Relaxed structures from a DFT study of Cu on Ru's site at the intrinsic stacking fault on (111) in Ru (Fm-3m)

They can include metastable forms, forms that only their symmetry keeps from distorting, and reference structures, such as a clean host or a free molecule. Many lattices were held, and may come from another functional. Learned potentials proposed many of the starting structures, and made any amorphous part.

A periodic cell with the fault and a point defect at one site (1 Cu and 131 Ru atoms), relaxed in r2SCAN:
132
Lattice="8.0307 -4.6366 0 0 9.2731 0 0 0 23.9451" pbc="T T T"
Ru 6.692 -2.318 0.046
Ru 0.001 0.001 0.045
Ru 2.676 0.001 0.045
Ru 5.355 0 0.043
Ru 8.03 0.001 0.043
Ru 1.338 2.317 0.045
Ru 4.016 2.319 0.046
Ru 6.692 2.317 0.043
Ru 2.678 4.638 0.043
Ru 5.352 4.637 0.043
Ru 1.338 6.954 0.046
Ru 4.016 6.954 0.043
Ru 5.357 -3.09 2.227
Ru 8.03 -3.09 2.225
Ru 4.016 -0.773 2.234
Ru 6.693 -0.776 2.227
Ru 2.678 1.546 2.225
Ru 5.351 1.547 2.227
Ru 1.338 3.864 2.234
Ru 4.015 3.86 2.227
Ru 6.692 3.864 2.234
Ru 0.003 6.184 2.227
Ru 2.674 6.184 2.227
Ru 1.338 8.499 2.225
Ru 2.679 -1.548 4.417
Ru 5.345 -1.54 4.41
Ru 1.338 0.773 4.418
Ru 4.018 0.772 4.417
Ru 6.692 0.773 4.431
Ru -0.001 3.094 4.417
Ru 2.678 3.094 4.417
Ru 5.363 3.096 4.41
Ru 8.029 3.089 4.417
Ru 1.338 5.399 4.41
Ru 4.015 5.409 4.431
Ru 6.689 5.408 4.417
Ru 6.704 -2.325 6.621
Ru 0.005 0.003 6.589
Ru 2.672 0.003 6.589
Ru 5.361 -0.001 6.588
Ru 8.029 0.007 6.588
Ru 1.338 2.313 6.589
Ru 4.004 2.312 6.621
Ru 6.688 2.313 6.588
Ru 2.679 4.643 6.588
Ru 5.347 4.635 6.588
Ru 4.02 6.95 6.588
Ru 1.338 6.968 6.621
Ru 5.362 -3.085 8.801
Ru 8.006 -3.077 8.76
Ru 4.012 -0.771 8.814
Ru 6.691 -0.783 8.801
Ru 2.702 1.56 8.76
Ru 5.346 1.552 8.801
Ru 1.338 3.86 8.814
Ru 4.017 3.854 8.801
Ru 6.696 3.866 8.814
Ru 0.009 6.186 8.801
Ru 2.667 6.186 8.801
Ru 1.338 8.472 8.76
Cu 1.338 0.773 10.917
Ru 6.698 -3.866 10.964
Ru 2.676 -1.539 10.964
Ru 5.354 -1.546 10.965
Ru 4.01 0.77 10.964
Ru 6.692 0.773 10.966
Ru 0.005 3.087 10.964
Ru 2.672 3.087 10.964
Ru 5.353 3.091 10.965
Ru 1.338 5.41 10.965
Ru 4.015 5.409 10.966
Ru 0.001 7.734 10.964
Ru 5.353 -3.091 13.071
Ru 1.338 -0.753 13.095
Ru 4.013 -0.771 13.069
Ru 6.691 -0.772 13.071
Ru 0.017 1.535 13.095
Ru 2.659 1.535 13.095
Ru 5.355 1.546 13.071
Ru 1.338 3.861 13.069
Ru 4.016 3.865 13.071
Ru 6.695 3.865 13.069
Ru 0 6.181 13.071
Ru 2.677 6.181 13.071
Ru 6.689 -3.846 15.235
Ru 8.014 -1.551 15.235
Ru 5.361 -1.549 15.229
Ru 1.338 0.773 15.233
Ru 4.019 0.791 15.235
Ru 6.692 0.773 15.236
Ru 2.694 3.085 15.235
Ru 5.347 3.087 15.229
Ru 1.338 5.417 15.229
Ru 4.015 5.409 15.236
Ru 0.014 7.716 15.235
Ru 2.663 7.716 15.235
Ru 4.014 -2.313 17.442
Ru 6.695 -2.32 17.436
Ru 2.686 -0.005 17.447
Ru 5.349 -0.001 17.442
Ru 1.338 2.329 17.447
Ru 4.013 2.317 17.436
Ru 6.694 2.323 17.442
Ru 0.003 4.633 17.442
Ru 2.673 4.633 17.442
Ru 5.359 4.636 17.442
Ru 8.022 4.631 17.447
Ru 1.338 6.958 17.436
Ru 1.338 -0.77 19.615
Ru 4.016 -0.773 19.614
Ru 6.693 -0.771 19.616
Ru 0.002 1.544 19.615
Ru 2.674 1.544 19.615
Ru 5.355 1.544 19.616
Ru 8.029 1.545 19.616
Ru 1.338 3.865 19.614
Ru 4.015 3.866 19.616
Ru 6.692 3.863 19.614
Ru 2.679 6.182 19.616
Ru 5.353 6.181 19.616
Ru 6.692 -3.863 21.803
Ru 2.677 -1.546 21.803
Ru 5.354 -1.546 21.807
Ru 1.338 0.773 21.802
Ru 4.015 0.773 21.803
Ru 6.692 0.773 21.803
Ru 0 3.091 21.803
Ru 2.677 3.091 21.803
Ru 5.354 3.091 21.807
Ru 1.338 5.409 21.807
Ru 4.015 5.409 21.803
Ru 0 7.727 21.803

A periodic cell with the fault and a point defect at one site (1 Cu and 131 Ru atoms), relaxed in r2SCAN:
132
Lattice="8.0307 -4.6366 0 0 9.2731 0 0 0 23.9451" pbc="T T T"
Ru 4.014 -2.318 0.043
Ru 6.693 -2.318 0.043
Ru 0 0 0.049
Ru 2.677 0 0.043
Ru 5.354 0 0.049
Ru 1.338 2.318 0.043
Ru 4.015 2.318 0.043
Ru 6.691 2.319 0.043
Ru 0 4.635 0.043
Ru 2.677 4.636 0.049
Ru 5.354 4.635 0.043
Ru 1.34 6.956 0.043
Ru 5.354 -3.091 2.239
Ru 1.338 -0.773 2.23
Ru 4.016 -0.773 2.23
Ru 6.689 -0.771 2.224
Ru -0.001 1.545 2.23
Ru 2.677 1.546 2.227
Ru 5.354 1.545 2.23
Ru 1.339 3.864 2.23
Ru 4.015 3.864 2.23
Ru 6.696 3.866 2.224
Ru 0 6.182 2.239
Ru 2.677 6.178 2.224
Ru 2.677 -1.535 4.446
Ru 5.357 -1.55 4.415
Ru 1.341 0.774 4.418
Ru 4.013 0.774 4.418
Ru 6.698 0.772 4.415
Ru 0.009 3.086 4.446
Ru 2.677 3.089 4.418
Ru 5.344 3.086 4.446
Ru 8.027 3.087 4.415
Ru 1.337 5.415 4.415
Ru 4.017 5.415 4.415
Ru 6.687 5.408 4.415
Ru 4.012 -2.315 6.591
Ru 6.697 -2.317 6.591
Ru 0.009 0.005 6.608
Ru 2.677 -0.008 6.58
Ru 5.345 0.005 6.608
Ru 1.331 2.322 6.58
Ru 4.022 2.322 6.58
Ru 6.688 2.319 6.591
Ru 0.001 4.632 6.591
Ru 2.677 4.626 6.608
Ru 5.352 4.632 6.591
Ru 1.342 6.958 6.591
Ru 5.354 -3.091 8.81
Ru 8.004 -3.098 8.797
Ru 4.035 -0.792 8.797
Ru 6.69 -0.771 8.799
Cu 2.677 1.546 8.773
Ru 5.38 1.538 8.797
Ru 1.332 3.89 8.797
Ru 4.022 3.89 8.797
Ru 6.695 3.865 8.799
Ru 0 6.182 8.81
Ru 2.677 6.179 8.799
Ru 1.319 8.481 8.797
Ru 2.677 -1.537 10.959
Ru 5.355 -1.547 10.966
Ru 1.35 0.78 10.97
Ru 4.004 0.78 10.97
Ru 6.694 0.772 10.966
Ru 0.007 3.087 10.959
Ru 2.677 3.077 10.97
Ru 5.347 3.087 10.959
Ru 8.029 3.09 10.966
Ru 1.338 5.411 10.966
Ru 4.016 5.411 10.966
Ru 6.69 5.409 10.966
Ru 5.354 -3.091 13.073
Ru 1.336 -0.77 13.071
Ru 4.018 -0.77 13.071
Ru 6.694 -0.774 13.062
Ru 0.001 1.542 13.071
Ru 2.677 1.546 13.079
Ru 5.353 1.542 13.071
Ru 1.342 3.865 13.071
Ru 4.012 3.865 13.071
Ru 6.69 3.863 13.062
Ru 0 6.182 13.073
Ru 2.677 6.184 13.062
Ru 6.692 -3.864 15.235
Ru 2.677 -1.54 15.218
Ru 5.354 -1.545 15.235
Ru 1.335 0.771 15.235
Ru 4.019 0.771 15.235
Ru 6.692 0.772 15.235
Ru 0.005 3.088 15.218
Ru 2.677 3.095 15.235
Ru 5.349 3.088 15.218
Ru 1.339 5.41 15.235
Ru 4.015 5.41 15.235
Ru 0 7.728 15.235
Ru 4.016 -2.317 17.441
Ru 6.693 -2.319 17.441
Ru 2.677 0.002 17.441
Ru 5.357 -0.002 17.442
Ru 1.34 2.317 17.441
Ru 4.014 2.317 17.441
Ru 6.692 2.318 17.441
Ru 0.001 4.636 17.441
Ru 2.677 4.64 17.442
Ru 5.353 4.636 17.441
Ru 8.028 4.635 17.442
Ru 1.338 6.956 17.441
Ru 5.354 -3.091 19.608
Ru 1.34 -0.773 19.614
Ru 4.014 -0.773 19.614
Ru 6.693 -0.773 19.616
Ru 0 1.547 19.614
Ru 2.677 1.546 19.611
Ru 5.353 1.547 19.614
Ru 1.337 3.863 19.614
Ru 4.016 3.863 19.614
Ru 6.692 3.863 19.616
Ru 0 6.182 19.608
Ru 2.677 6.183 19.616
Ru 6.692 -3.864 21.804
Ru 2.677 -1.546 21.806
Ru 5.354 -1.546 21.804
Ru 1.338 0.772 21.807
Ru 4.016 0.772 21.807
Ru 6.692 0.773 21.804
Ru -0.001 3.091 21.806
Ru 2.677 3.092 21.807
Ru 5.354 3.091 21.806
Ru 1.338 5.409 21.804
Ru 4.015 5.409 21.804
Ru 0 7.728 21.804

A periodic cell with the fault and a point defect at one site (1 Cu and 131 Ru atoms), relaxed in r2SCAN:
132
Lattice="8.0307 -4.6366 0 0 9.2731 0 0 0 23.9451" pbc="T T T"
Ru 4.011 -2.315 0.038
Ru 6.693 -2.317 0.045
Ru 0 0 0.041
Ru 2.677 -0.001 0.045
Ru 1.338 2.319 0.045
Ru 4.02 2.321 0.038
Ru 6.691 2.318 0.045
Ru 0 4.631 0.038
Ru 5.353 4.636 0.045
Ru 1.34 6.955 0.045
Ru 5.354 0 0.053
Ru 2.677 4.637 0.053
Ru 1.336 -0.771 2.229
Ru 4.023 -0.774 2.224
Ru 6.69 -0.766 2.224
Ru 0 1.542 2.229
Ru 5.349 1.54 2.224
Ru 1.341 3.871 2.224
Ru 4.008 3.862 2.224
Ru 6.695 3.865 2.229
Ru 2.682 6.176 2.224
Ru 5.366 -3.098 2.256
Ru 2.665 1.539 2.256
Ru 0 6.196 2.256
Ru 6.684 -3.859 4.404
Ru 2.667 -1.54 4.434
Ru 5.354 -1.549 4.416
Ru 1.347 0.778 4.404
Ru 4.012 0.774 4.416
Ru 6.695 0.775 4.416
Ru 0 3.08 4.434
Ru 2.676 3.087 4.416
Ru 5.363 3.097 4.434
Ru 1.336 5.412 4.416
Ru 4.019 5.411 4.416
Ru 0 7.718 4.404
Ru 4.015 -2.318 6.592
Ru 6.679 -2.299 6.594
Cu 0 0 6.612
Ru 2.7 0.002 6.594
Ru 5.354 0 6.59
Ru 1.351 2.337 6.594
Ru 4.016 2.318 6.592
Ru 6.682 2.298 6.594
Ru 0 4.636 6.592
Ru 2.677 4.637 6.59
Ru 5.331 4.638 6.594
Ru 1.348 6.934 6.594
Ru 5.363 -3.097 8.792
Ru 1.353 -0.781 8.814
Ru 4.008 -0.773 8.803
Ru 6.696 -0.779 8.803
Ru 2.667 1.54 8.792
Ru 0 1.562 8.814
Ru 5.357 1.552 8.803
Ru 1.335 3.857 8.803
Ru 4.023 3.864 8.803
Ru 6.678 3.856 8.814
Ru 0 6.193 8.792
Ru 2.673 6.189 8.803
Ru 2.673 -1.543 10.948
Ru 0 3.086 10.948
Ru 5.358 3.093 10.948
Ru 6.692 -3.864 10.962
Ru 5.351 -1.546 10.965
Ru 1.338 0.773 10.962
Ru 4.017 0.776 10.965
Ru 6.694 0.77 10.965
Ru 2.68 3.091 10.965
Ru 1.337 5.407 10.965
Ru 4.014 5.412 10.965
Ru 0 7.728 10.962
Ru 5.355 -3.092 13.067
Ru 1.339 -0.773 13.07
Ru 4.014 -0.772 13.069
Ru 6.693 -0.774 13.069
Ru 0 1.546 13.07
Ru 2.676 1.545 13.067
Ru 5.355 1.547 13.069
Ru 1.338 3.862 13.069
Ru 4.017 3.864 13.069
Ru 6.692 3.864 13.07
Ru 0 6.183 13.067
Ru 2.676 6.183 13.069
Ru 6.696 -3.866 15.235
Ru 2.677 -1.546 15.229
Ru 5.351 -1.542 15.235
Ru 1.335 0.771 15.235
Ru 4.02 0.773 15.235
Ru 6.691 0.769 15.235
Ru 0 3.091 15.229
Ru 2.68 3.095 15.235
Ru 5.354 3.091 15.229
Ru 1.34 5.405 15.235
Ru 4.011 5.41 15.235
Ru 0 7.731 15.235
Ru 4.016 -2.319 17.44
Ru 6.691 -2.32 17.44
Ru 0 0 17.439
Ru 2.676 0.001 17.44
Ru 5.354 0 17.438
Ru 1.339 2.317 17.44
Ru 4.015 2.318 17.44
Ru 6.694 2.318 17.44
Ru 0 4.637 17.44
Ru 2.677 4.637 17.438
Ru 5.354 4.638 17.44
Ru 1.337 6.955 17.44
Ru 5.353 -3.09 19.613
Ru 1.339 -0.773 19.615
Ru 4.016 -0.773 19.614
Ru 6.692 -0.772 19.614
Ru 0 1.546 19.615
Ru 2.678 1.546 19.613
Ru 5.354 1.545 19.614
Ru 1.339 3.864 19.614
Ru 4.015 3.864 19.614
Ru 6.692 3.864 19.615
Ru 0 6.181 19.613
Ru 2.677 6.181 19.614
Ru 6.693 -3.864 21.802
Ru 2.678 -1.546 21.81
Ru 5.354 -1.547 21.803
Ru 1.338 0.773 21.802
Ru 4.014 0.773 21.803
Ru 6.694 0.774 21.803
Ru 0 3.092 21.81
Ru 2.676 3.089 21.803
Ru 5.353 3.09 21.81
Ru 1.337 5.411 21.803
Ru 4.017 5.41 21.803
Ru 0 7.728 21.802

A periodic cell with the fault and a point defect at one site (1 Cu and 131 Ru atoms), relaxed in r2SCAN:
132
Lattice="8.0307 -4.6366 0 0 9.2731 0 0 0 23.9451" pbc="T T T"
Ru 4.013 -2.315 0.041
Ru 6.696 -2.318 0.041
Ru 2.677 -0.013 0.029
Ru 1.327 2.325 0.029
Ru 4.027 2.325 0.029
Ru 6.689 2.319 0.041
Ru 0.002 4.633 0.041
Ru 5.352 4.633 0.041
Ru 1.34 6.958 0.041
Ru 0.009 0.005 0.055
Ru 5.345 0.005 0.055
Ru 2.677 4.626 0.055
Ru 5.354 -3.091 2.23
Ru 8.009 -3.091 2.228
Ru 4.027 -0.792 2.228
Ru 6.693 -0.773 2.229
Cu 2.677 1.546 2.228
Ru 5.376 1.545 2.228
Ru 1.328 3.883 2.228
Ru 4.026 3.883 2.228
Ru 6.692 3.864 2.229
Ru 0 6.182 2.23
Ru 2.677 6.183 2.229
Ru 1.327 8.482 2.228
Ru 6.696 -3.864 4.424
Ru 2.677 -1.535 4.409
Ru 5.352 -1.543 4.424
Ru 1.327 0.766 4.433
Ru 4.027 0.766 4.433
Ru 6.689 0.773 4.424
Ru 0.009 3.086 4.409
Ru 2.677 3.104 4.433
Ru 5.344 3.086 4.409
Ru 1.34 5.406 4.424
Ru 4.014 5.406 4.424
Ru 0.002 7.73 4.424
Ru 6.688 -2.314 6.596
Ru 0.01 0.006 6.57
Ru 2.677 0.002 6.591
Ru 5.343 0.006 6.57
Ru 8.025 0.002 6.596
Ru 1.34 2.317 6.591
Ru 4.013 2.317 6.591
Ru 6.697 2.322 6.596
Ru 2.677 4.624 6.57
Ru 5.36 4.639 6.596
Ru 1.34 6.949 6.596
Ru 4.014 6.949 6.596
Ru 5.354 -3.091 8.791
Ru 1.339 -0.774 8.8
Ru 4.015 -0.774 8.8
Ru 6.697 -0.775 8.805
Ru 0 1.547 8.8
Ru 2.677 1.546 8.803
Ru 5.354 1.547 8.8
Ru 1.337 3.864 8.8
Ru 4.016 3.864 8.8
Ru 6.688 3.861 8.805
Ru 0 6.182 8.791
Ru 2.677 6.187 8.805
Ru 6.692 -3.864 10.964
Ru 5.354 -1.546 10.964
Ru 8.029 -1.545 10.959
Ru 1.338 0.773 10.963
Ru 4.015 0.773 10.963
Ru 6.693 0.772 10.964
Ru 2.677 3.091 10.963
Ru 5.355 3.092 10.959
Ru 1.338 5.41 10.964
Ru 4.015 5.41 10.964
Ru -0.001 7.727 10.964
Ru 2.677 7.726 10.959
Ru 5.354 -3.091 13.07
Ru 1.339 -0.772 13.069
Ru 4.015 -0.772 13.069
Ru 6.692 -0.773 13.071
Ru 0.001 1.546 13.069
Ru 2.677 1.546 13.07
Ru 5.353 1.546 13.069
Ru 1.339 3.863 13.069
Ru 4.015 3.863 13.069
Ru 6.692 3.864 13.071
Ru 0 6.182 13.07
Ru 2.677 6.182 13.071
Ru 6.692 -3.864 15.234
Ru 5.354 -1.546 15.234
Ru 8.029 -1.545 15.234
Ru 1.338 0.772 15.236
Ru 4.016 0.772 15.236
Ru 6.692 0.773 15.234
Ru 2.677 3.092 15.236
Ru 5.355 3.092 15.234
Ru 1.338 5.409 15.234
Ru 4.016 5.409 15.234
Ru 0 7.727 15.234
Ru 2.677 7.726 15.234
Ru 4.015 -2.318 17.44
Ru 6.693 -2.318 17.44
Ru -0.001 0 17.446
Ru 2.677 0.001 17.44
Ru 5.355 0 17.446
Ru 1.339 2.318 17.44
Ru 4.015 2.318 17.44
Ru 6.692 2.319 17.44
Ru 0 4.636 17.44
Ru 2.677 4.637 17.446
Ru 5.354 4.636 17.44
Ru 1.339 6.955 17.44
Ru 5.354 -3.091 19.624
Ru 1.338 -0.773 19.615
Ru 4.015 -0.773 19.615
Ru 6.689 -0.771 19.609
Ru 0 1.546 19.615
Ru 2.677 1.546 19.612
Ru 5.354 1.546 19.615
Ru 1.338 3.864 19.615
Ru 4.016 3.864 19.615
Ru 6.696 3.866 19.609
Ru 0 6.182 19.624
Ru 2.677 6.178 19.609
Ru 5.359 -1.55 21.801
Ru 2.677 -1.532 21.829
Ru 1.341 0.774 21.806
Ru 4.013 0.774 21.806
Ru 6.699 0.77 21.801
Ru 0.012 3.084 21.829
Ru 2.677 3.088 21.806
Ru 5.342 3.084 21.829
Ru 8.025 3.086 21.801
Ru 1.337 5.416 21.801
Ru 4.017 5.416 21.801
Ru 6.686 5.407 21.801

A periodic cell with the fault and a point defect at one site (1 Cu and 131 Ru atoms), relaxed in r2SCAN:
132
Lattice="8.0307 -4.6366 0 0 9.2731 0 0 0 23.9451" pbc="T T T"
Ru 4.015 -2.318 0.044
Ru 6.682 -2.3 0.044
Cu 0 0 0.044
Ru 2.698 0 0.044
Ru 5.354 0 0.044
Ru 1.349 2.336 0.044
Ru 4.015 2.318 0.044
Ru 6.682 2.3 0.044
Ru 0 4.637 0.044
Ru 2.677 4.637 0.044
Ru 5.333 4.637 0.044
Ru 1.349 6.937 0.044
Ru 5.363 -3.096 2.219
Ru 1.35 -0.78 2.243
Ru 4.01 -0.773 2.232
Ru 6.695 -0.777 2.232
Ru 2.668 1.54 2.219
Ru 0 1.559 2.243
Ru 5.356 1.55 2.232
Ru 1.336 3.86 2.232
Ru 4.02 3.863 2.232
Ru 6.681 3.857 2.243
Ru 0 6.192 2.219
Ru 2.675 6.187 2.232
Ru 6.695 -3.865 4.419
Ru 2.665 -1.538 4.396
Ru 5.349 -1.541 4.423
Ru 1.336 0.771 4.419
Ru 4.022 0.775 4.423
Ru 6.691 0.766 4.423
Ru 0 3.077 4.396
Ru 2.682 3.095 4.423
Ru 5.366 3.098 4.396
Ru 1.34 5.403 4.423
Ru 4.009 5.412 4.423
Ru 0 7.731 4.419
Ru 4.018 -2.32 6.598
Ru 6.692 -2.317 6.592
Ru 0 0 6.594
Ru 2.678 -0.001 6.592
Ru 5.354 0 6.584
Ru 1.338 2.319 6.592
Ru 4.013 2.317 6.598
Ru 6.691 2.318 6.592
Ru 0 4.639 6.598
Ru 2.677 4.637 6.584
Ru 5.353 4.636 6.592
Ru 1.339 6.954 6.592
Ru 5.354 -3.091 8.795
Ru 1.338 -0.773 8.801
Ru 4.014 -0.774 8.801
Ru 6.693 -0.773 8.801
Ru 0 1.545 8.801
Ru 2.677 1.545 8.795
Ru 5.354 1.547 8.801
Ru 1.337 3.863 8.801
Ru 4.016 3.863 8.801
Ru 6.692 3.864 8.801
Ru 0 6.182 8.795
Ru 2.677 6.183 8.801
Ru 6.692 -3.863 10.962
Ru 2.677 -1.546 10.961
Ru 5.354 -1.546 10.964
Ru 1.339 0.773 10.962
Ru 4.015 0.773 10.964
Ru 6.693 0.773 10.964
Ru 0 3.091 10.961
Ru 2.677 3.091 10.964
Ru 5.354 3.091 10.961
Ru 1.338 5.41 10.964
Ru 4.016 5.409 10.964
Ru 0 7.727 10.962
Ru 5.354 -3.091 13.073
Ru 1.339 -0.773 13.072
Ru 4.015 -0.773 13.07
Ru 6.693 -0.773 13.07
Ru 0 1.546 13.072
Ru 2.677 1.546 13.073
Ru 5.354 1.546 13.07
Ru 1.338 3.863 13.07
Ru 4.016 3.864 13.07
Ru 6.692 3.863 13.072
Ru 0 6.182 13.073
Ru 2.677 6.183 13.07
Ru 6.692 -3.864 15.233
Ru 2.677 -1.545 15.239
Ru 5.354 -1.547 15.233
Ru 1.338 0.773 15.233
Ru 4.014 0.774 15.233
Ru 6.693 0.773 15.233
Ru 0 3.091 15.239
Ru 2.677 3.09 15.233
Ru 5.354 3.091 15.239
Ru 1.337 5.41 15.233
Ru 4.016 5.41 15.233
Ru 0 7.728 15.233
Ru 4.013 -2.317 17.436
Ru 6.691 -2.318 17.442
Ru 0 0 17.44
Ru 2.678 0.001 17.442
Ru 5.354 0 17.45
Ru 1.339 2.319 17.442
Ru 4.018 2.32 17.436
Ru 6.692 2.317 17.442
Ru 0 4.634 17.436
Ru 2.677 4.637 17.45
Ru 5.353 4.637 17.442
Ru 1.338 6.954 17.442
Ru 5.366 -3.098 19.637
Ru 1.336 -0.771 19.615
Ru 4.022 -0.775 19.611
Ru 6.691 -0.766 19.611
Ru 0 1.542 19.615
Ru 2.665 1.538 19.637
Ru 5.349 1.541 19.611
Ru 1.34 3.87 19.611
Ru 4.009 3.862 19.611
Ru 6.695 3.865 19.615
Ru 0 6.196 19.637
Ru 2.682 6.178 19.611
Ru 6.681 -3.857 21.791
Ru 5.356 -1.55 21.801
Ru 2.668 -1.54 21.815
Ru 1.35 0.78 21.791
Ru 4.01 0.773 21.801
Ru 6.695 0.777 21.801
Ru 0 3.081 21.815
Ru 2.675 3.086 21.801
Ru 5.363 3.096 21.815
Ru 1.336 5.413 21.801
Ru 4.02 5.41 21.801
Ru 0 7.714 21.791
